Relaxed structures from a DFT study of these cases:
- B in place of one Si atom in the top plane of the Si-terminated hexagonal MoSi2(10-11) surface
- B in place of one Si atom 0.6 Å below the Si-terminated hexagonal MoSi2(10-11) surface
- B in place of one Si atom 2.7 Å below the Si-terminated hexagonal MoSi2(10-11) surface
- B in place of one Si atom 4.5 Å below the Si-terminated hexagonal MoSi2(10-11) surface

They can include metastable forms, forms that only their symmetry keeps from distorting, and reference structures, such as a clean host or a free molecule. Many lattices were held, and may come from another functional. Learned potentials proposed many of the starting structures, and made any amorphous part.

A slab (1 B, 18 Mo and 39 Si atoms), relaxed in rev-vdW-DF2 with the first 18 atoms held:
58
Lattice="8.0505 0 0 -2.6412 8.8361 0 0 0 23.8" pbc="T T F"
Si 4.406 2.539 5.5
Si 6.859 3.272 5.518
Si 3.085 6.957 5.5
Si 5.538 7.69 5.518
Si 1.932 0.578 6.096
Si 0.611 4.996 6.096
Mo 4.406 0.114 6.648
Si 6.879 0.835 6.639
Mo 3.085 4.532 6.648
Si 5.559 5.253 6.639
Mo 0.622 2.592 7.217
Mo -0.699 7.01 7.217
Si 3.085 2.107 7.795
Mo 5.548 2.862 7.786
Si 1.764 6.525 7.795
Mo 4.228 7.28 7.786
Si 0.632 0.189 8.338
Si -0.689 4.607 8.338
Si 5.5 0.48 8.892
Si 1.748 4.174 8.876
Si 4.179 4.894 8.896
Si 0.428 8.593 8.867
Si 7.309 2.188 9.506
Si 5.987 6.601 9.5
Si 2.884 6.861 10.043
Mo 1.731 1.719 10.071
Si 4.211 2.438 10.05
Mo 0.406 6.138 10.068
Mo 5.983 4.207 10.614
Mo 4.655 8.629 10.609
Mo 4.182 0.039 11.175
Si 0.413 3.709 11.229
Mo 2.866 4.464 11.198
Si -0.923 8.13 11.205
Si 4.646 6.194 11.745
Si 5.961 1.788 11.771
Si 0.351 1.35 12.311
Si -0.975 5.768 12.319
Si 2.81 2.11 12.38
Si 1.502 6.489 12.371
Si 4.611 3.822 13.04
Si 3.272 8.229 12.968
Mo -0.954 3.336 13.404
Mo -2.315 7.756 13.384
Si 0.179 8.458 13.501
Si 1.468 4.065 13.603
Mo 4.606 1.369 14.047
Mo 3.32 5.786 14.093
Mo 1.395 1.613 14.546
Mo 0.132 6.13 14.497
Si 6.996 0.7 14.846
Si 5.809 5.328 14.771
Si 1.952 7.786 15.146
Si 3.22 3.318 15.171
B -0.246 2.492 15.512
Si -1.159 8.031 15.732
Si 5.906 3.043 15.76
Si 4.542 7.362 15.823

A slab (1 B, 18 Mo and 39 Si atoms), relaxed in rev-vdW-DF2 with the first 18 atoms held:
58
Lattice="8.0505 0 0 -2.6412 8.8361 0 0 0 23.8" pbc="T T F"
Si 4.406 2.539 5.5
Si 6.859 3.272 5.518
Si 3.085 6.957 5.5
Si 5.538 7.69 5.518
Si 1.932 0.578 6.096
Si 0.611 4.996 6.096
Mo 4.406 0.114 6.648
Si 6.879 0.835 6.639
Mo 3.085 4.532 6.648
Si 5.559 5.253 6.639
Mo 0.622 2.592 7.217
Mo -0.699 7.01 7.217
Si 3.085 2.107 7.795
Mo 5.548 2.862 7.786
Si 1.764 6.525 7.795
Mo 4.228 7.28 7.786
Si 0.632 0.189 8.338
Si -0.689 4.607 8.338
Si 5.5 0.483 8.894
Si 1.747 4.172 8.876
Si 4.172 4.898 8.895
Si 0.427 8.594 8.872
Si 7.316 2.188 9.505
Si 5.987 6.6 9.497
Si 4.203 2.443 10.048
Si 2.879 6.862 10.049
Mo 1.735 1.718 10.07
Mo 0.409 6.139 10.07
Mo 5.979 4.204 10.594
Mo 4.656 8.627 10.614
Mo 4.176 0.042 11.19
Si 0.419 3.709 11.237
Mo 2.863 4.467 11.194
Si -0.925 8.125 11.213
Si 5.95 1.78 11.745
Si 4.637 6.189 11.727
Si 0.331 1.359 12.336
Si -0.976 5.761 12.299
Si 2.793 2.106 12.395
Si 1.488 6.494 12.389
Si 4.581 3.811 13.043
Si 3.258 8.231 13.026
Mo 7.047 3.351 13.354
Mo 5.725 7.709 13.374
Si 0.154 8.519 13.526
Si 1.441 4.039 13.686
Mo 4.628 1.4 14.057
Mo 3.294 5.775 14.093
Mo 1.45 1.603 14.529
Mo 0.061 6.09 14.549
Si 5.695 5.442 14.677
Si 7.117 0.822 14.787
Si 3.239 3.314 15.198
Si 1.896 7.801 15.209
B -0.783 4.307 15.462
Si 6.1 2.736 15.82
Si 4.472 7.471 15.801
Si -1.196 8.039 15.759

A slab (1 B, 18 Mo and 39 Si atoms), relaxed in rev-vdW-DF2 with the first 18 atoms held:
58
Lattice="8.0505 0 0 -2.6412 8.8361 0 0 0 23.8" pbc="T T F"
Si 4.406 2.539 5.5
Si 6.859 3.272 5.518
Si 3.085 6.957 5.5
Si 5.538 7.69 5.518
Si 1.932 0.578 6.096
Si 0.611 4.996 6.096
Mo 4.406 0.114 6.648
Si 6.879 0.835 6.639
Mo 3.085 4.532 6.648
Si 5.559 5.253 6.639
Mo 0.622 2.592 7.217
Mo -0.699 7.01 7.217
Si 3.085 2.107 7.795
Mo 5.548 2.862 7.786
Si 1.764 6.525 7.795
Mo 4.228 7.28 7.786
Si 0.632 0.189 8.338
Si -0.689 4.607 8.338
Si 5.498 0.481 8.895
Si 1.749 4.174 8.874
Si 4.174 4.9 8.895
Si 0.428 8.591 8.876
Si 7.316 2.185 9.498
Si 5.992 6.599 9.496
Si 4.202 2.444 10.049
Mo 1.736 1.716 10.071
Mo 0.414 6.139 10.074
Si 2.883 6.86 10.055
Mo 5.978 4.209 10.587
Mo 4.655 8.625 10.605
Mo 4.178 0.044 11.203
Si 0.425 3.712 11.215
Mo 2.867 4.467 11.198
Si -0.922 8.127 11.219
Si 5.962 1.773 11.719
Si 4.648 6.19 11.738
Si 0.335 1.348 12.331
Si -0.965 5.766 12.308
Si 2.793 2.093 12.396
Si 1.494 6.496 12.404
Si 4.589 3.807 13.025
Si 3.276 8.238 13.024
Mo 7.041 3.336 13.31
Mo 5.733 7.73 13.371
Si 1.451 4.044 13.645
Si 0.146 8.49 13.553
Mo 4.664 1.404 14.103
Mo 3.335 5.763 14.109
Mo 1.409 1.639 14.551
Mo 0.088 6.063 14.562
Si 5.781 5.389 14.671
Si 7.09 0.838 14.864
Si 3.277 3.323 15.196
Si 1.909 7.761 15.199
B 6.024 2.68 15.258
Si -0.26 3.562 15.795
Si 4.516 7.44 15.781
Si -1.198 8.024 15.763

A slab (1 B, 18 Mo and 39 Si atoms), relaxed in rev-vdW-DF2 with the first 18 atoms held:
58
Lattice="8.0505 0 0 -2.6412 8.8361 0 0 0 23.8" pbc="T T F"
Si 4.406 2.539 5.5
Si 6.859 3.272 5.518
Si 3.085 6.957 5.5
Si 5.538 7.69 5.518
Si 1.932 0.578 6.096
Si 0.611 4.996 6.096
Mo 4.406 0.114 6.648
Si 6.879 0.835 6.639
Mo 3.085 4.532 6.648
Si 5.559 5.253 6.639
Mo 0.622 2.592 7.217
Mo -0.699 7.01 7.217
Si 3.085 2.107 7.795
Mo 5.548 2.862 7.786
Si 1.764 6.525 7.795
Mo 4.228 7.28 7.786
Si 0.632 0.189 8.338
Si -0.689 4.607 8.338
Si 5.502 0.482 8.896
Si 1.747 4.173 8.875
Si 4.177 4.895 8.898
Si 0.429 8.593 8.875
Si 7.312 2.191 9.506
Si 5.989 6.6 9.498
Si 4.207 2.448 10.046
Si 2.883 6.862 10.046
Mo 1.725 1.715 10.062
Mo 0.413 6.138 10.076
Mo 5.989 4.212 10.605
Mo 4.658 8.626 10.609
Mo 4.186 0.052 11.197
Si 0.419 3.716 11.24
Mo 2.87 4.459 11.185
Si -0.921 8.122 11.212
Si 5.962 1.788 11.738
Si 4.637 6.198 11.741
Si 0.347 1.348 12.324
Si 2.81 2.09 12.349
Si -0.975 5.762 12.333
Si 1.485 6.504 12.386
Si 3.268 8.238 13.027
Si 4.606 3.846 13.069
Mo -0.989 3.315 13.374
Mo 5.73 7.743 13.374
Si 0.149 8.458 13.534
Si 1.473 4.063 13.681
Mo 3.285 5.802 14.035
Mo 4.575 1.406 14.104
Mo 1.464 1.638 14.516
Mo 0.104 6.063 14.549
B 3.161 3.145 14.559
Si 7.08 0.964 14.765
Si 5.753 5.364 14.838
Si 1.907 7.778 15.184
Si 5.755 3.092 15.716
Si 4.495 7.516 15.719
Si 0.094 3.543 15.784
Si -1.177 8.034 15.756

A slab (1 B, 18 Mo and 39 Si atoms), relaxed in rev-vdW-DF2 with the first 18 atoms held:
58
Lattice="8.0505 0 0 -2.6412 8.8361 0 0 0 23.8" pbc="T T F"
Si 4.406 2.539 5.5
Si 6.859 3.272 5.518
Si 3.085 6.957 5.5
Si 5.538 7.69 5.518
Si 1.932 0.578 6.096
Si 0.611 4.996 6.096
Mo 4.406 0.114 6.648
Si 6.879 0.835 6.639
Mo 3.085 4.532 6.648
Si 5.559 5.253 6.639
Mo 0.622 2.592 7.217
Mo -0.699 7.01 7.217
Si 3.085 2.107 7.795
Mo 5.548 2.862 7.786
Si 1.764 6.525 7.795
Mo 4.228 7.28 7.786
Si 0.632 0.189 8.338
Si -0.689 4.607 8.338
Si 5.507 0.476 8.892
Si 1.739 4.173 8.865
Si 4.17 4.894 8.894
Si 0.427 8.592 8.874
Si 7.318 2.195 9.511
Si 5.987 6.602 9.502
Si 4.205 2.423 10.031
Si 2.879 6.866 10.042
Mo 1.735 1.721 10.084
Mo 0.403 6.134 10.08
Mo 5.971 4.205 10.612
Mo 4.666 8.628 10.621
Mo 4.191 0.036 11.183
Mo 2.838 4.472 11.155
Si -0.911 8.119 11.221
Si 0.405 3.72 11.282
Si 5.974 1.76 11.75
Si 4.644 6.209 11.746
Si 0.333 1.358 12.335
Si 2.765 2.078 12.417
Si -0.97 5.747 12.355
Si 1.487 6.483 12.393
Si 4.569 3.751 12.755
Si 3.283 8.228 13.023
Mo 7.043 3.324 13.419
Mo -2.289 7.739 13.385
Si 0.184 8.465 13.538
Si 1.604 3.997 13.713
Mo 4.642 1.4 14.033
Mo 3.329 5.824 14.019
Mo 1.39 1.602 14.546
Mo 0.126 6.061 14.568
B 4.745 3.812 14.695
Si 7.111 0.864 14.795
Si 5.801 5.534 14.948
Si 1.95 7.785 15.164
Si 0.162 3.589 15.721
Si 4.479 7.485 15.791
Si -1.159 8.022 15.758
Si 5.925 2.787 15.898

A slab (1 B, 18 Mo and 39 Si atoms), relaxed in rev-vdW-DF2 with the first 18 atoms held:
58
Lattice="8.0505 0 0 -2.6412 8.8361 0 0 0 23.8" pbc="T T F"
Si 4.406 2.539 5.5
Si 6.859 3.272 5.518
Si 3.085 6.957 5.5
Si 5.538 7.69 5.518
Si 1.932 0.578 6.096
Si 0.611 4.996 6.096
Mo 4.406 0.114 6.648
Si 6.879 0.835 6.639
Mo 3.085 4.532 6.648
Si 5.559 5.253 6.639
Mo 0.622 2.592 7.217
Mo -0.699 7.01 7.217
Si 3.085 2.107 7.795
Mo 5.548 2.862 7.786
Si 1.764 6.525 7.795
Mo 4.228 7.28 7.786
Si 0.632 0.189 8.338
Si -0.689 4.607 8.338
Si 5.497 0.48 8.893
Si 1.747 4.176 8.868
Si 4.176 4.894 8.893
Si 0.431 8.589 8.881
Si 7.304 2.182 9.505
Si 5.983 6.593 9.501
Si 2.879 6.861 10.047
Mo 1.732 1.714 10.069
Si 4.213 2.435 10.059
Mo 0.409 6.141 10.074
Mo 5.972 4.209 10.605
Mo 4.649 8.623 10.604
Mo 4.201 0.031 11.214
Si 0.393 3.718 11.205
Mo 2.856 4.462 11.182
Si -0.926 8.123 11.203
Si 4.603 6.214 11.739
Si 5.962 1.715 11.768
Si 0.344 1.357 12.295
Si -0.971 5.779 12.311
Si 2.794 2.1 12.386
Si 1.551 6.585 12.403
Si 4.599 3.817 12.994
B 3.265 8.258 13.041
Mo 5.651 7.738 13.349
Mo 7.046 3.314 13.351
Si 1.465 4.072 13.514
Si 0.103 8.476 13.515
Mo 4.61 1.344 14.016
Mo 3.308 5.787 14.051
Mo 1.388 1.641 14.521
Mo 0.096 6.071 14.522
Si 7.016 0.819 14.592
Si 5.766 5.345 14.749
Si 2.008 7.786 14.991
Si 3.23 3.338 15.142
Si 5.834 3.003 15.689
Si 0.127 3.631 15.724
Si 4.521 7.461 15.742
Si -1.178 8.032 15.722

A slab (1 B, 18 Mo and 39 Si atoms), relaxed in rev-vdW-DF2 with the first 18 atoms held:
58
Lattice="8.0505 0 0 -2.6412 8.8361 0 0 0 23.8" pbc="T T F"
Si 4.406 2.539 5.5
Si 6.859 3.272 5.518
Si 3.085 6.957 5.5
Si 5.538 7.69 5.518
Si 1.932 0.578 6.096
Si 0.611 4.996 6.096
Mo 4.406 0.114 6.648
Si 6.879 0.835 6.639
Mo 3.085 4.532 6.648
Si 5.559 5.253 6.639
Mo 0.622 2.592 7.217
Mo -0.699 7.01 7.217
Si 3.085 2.107 7.795
Mo 5.548 2.862 7.786
Si 1.764 6.525 7.795
Mo 4.228 7.28 7.786
Si 0.632 0.189 8.338
Si -0.689 4.607 8.338
Si 5.495 0.48 8.893
Si 1.747 4.174 8.874
Si 4.17 4.896 8.903
Si 0.424 8.598 8.865
Si 7.295 2.185 9.517
Si 5.977 6.583 9.506
Mo 1.732 1.731 10.062
Si 4.226 2.426 10.067
Mo 0.4 6.125 10.066
Si 2.867 6.884 10.073
Mo 5.963 4.204 10.621
Mo 4.685 8.627 10.561
Mo 4.127 0.033 11.156
Si 0.39 3.704 11.214
Mo 2.854 4.459 11.187
Si -0.94 8.107 11.201
Si 5.964 1.631 11.808
Si 4.587 6.247 11.754
Si 0.338 1.329 12.311
Si -0.967 5.774 12.319
Si 2.807 2.086 12.384
Si 1.55 6.593 12.394
Si 4.6 3.809 13
Mo 7.053 3.3 13.365
Mo 5.689 7.738 13.385
Si 1.478 4.067 13.517
Si 0.151 8.468 13.484
B 3.485 8.217 13.739
Mo 4.642 1.315 14.056
Mo 3.303 5.803 14.066
Mo 1.431 1.636 14.531
Mo 0.096 6.058 14.541
Si 7.104 0.967 14.774
Si 5.764 5.321 14.773
Si 1.895 7.776 15.113
Si 3.253 3.341 15.157
Si 5.822 3.042 15.74
Si 0.136 3.616 15.736
Si -1.187 8.051 15.707
Si 4.503 7.428 15.775

A slab (1 B, 18 Mo and 39 Si atoms), relaxed in rev-vdW-DF2 with the first 18 atoms held:
58
Lattice="8.0505 0 0 -2.6412 8.8361 0 0 0 23.8" pbc="T T F"
Si 4.406 2.539 5.5
Si 6.859 3.272 5.518
Si 3.085 6.957 5.5
Si 5.538 7.69 5.518
Si 1.932 0.578 6.096
Si 0.611 4.996 6.096
Mo 4.406 0.114 6.648
Si 6.879 0.835 6.639
Mo 3.085 4.532 6.648
Si 5.559 5.253 6.639
Mo 0.622 2.592 7.217
Mo -0.699 7.01 7.217
Si 3.085 2.107 7.795
Mo 5.548 2.862 7.786
Si 1.764 6.525 7.795
Mo 4.228 7.28 7.786
Si 0.632 0.189 8.338
Si -0.689 4.607 8.338
Si 5.513 0.495 8.89
Si 1.712 4.162 8.896
Si 4.169 4.885 8.894
Si 0.428 8.597 8.866
Si 5.984 6.596 9.495
Si 7.349 2.249 9.563
Si 4.201 2.447 10.036
Si 2.872 6.856 10.036
Mo 1.725 1.733 10.066
Mo 0.4 6.113 10.072
Mo 6.006 4.197 10.61
Mo 4.652 8.624 10.596
Mo 4.165 0.037 11.172
B 0.369 3.675 11.217
Mo 2.797 4.437 11.166
Si -0.938 8.118 11.205
Si 5.943 1.762 11.718
Si 4.62 6.169 11.722
Si 0.337 1.431 12.25
Si -0.957 5.738 12.284
Si 2.795 2.086 12.368
Si 1.467 6.515 12.37
Si 4.579 3.819 12.995
Si 3.265 8.237 12.998
Mo 7.036 3.317 13.313
Mo 5.712 7.723 13.346
Si 1.411 4.04 13.369
Si 0.128 8.472 13.512
Mo 3.266 5.772 14.033
Mo 4.596 1.369 14.051
Mo 1.393 1.636 14.497
Mo 0.086 6.052 14.51
Si 7.063 0.922 14.735
Si 5.741 5.353 14.751
Si 3.158 3.366 15.102
Si 1.895 7.762 15.147
Si 5.813 3.065 15.691
Si 0.125 3.617 15.672
Si 4.478 7.473 15.706
Si -1.21 8.02 15.718
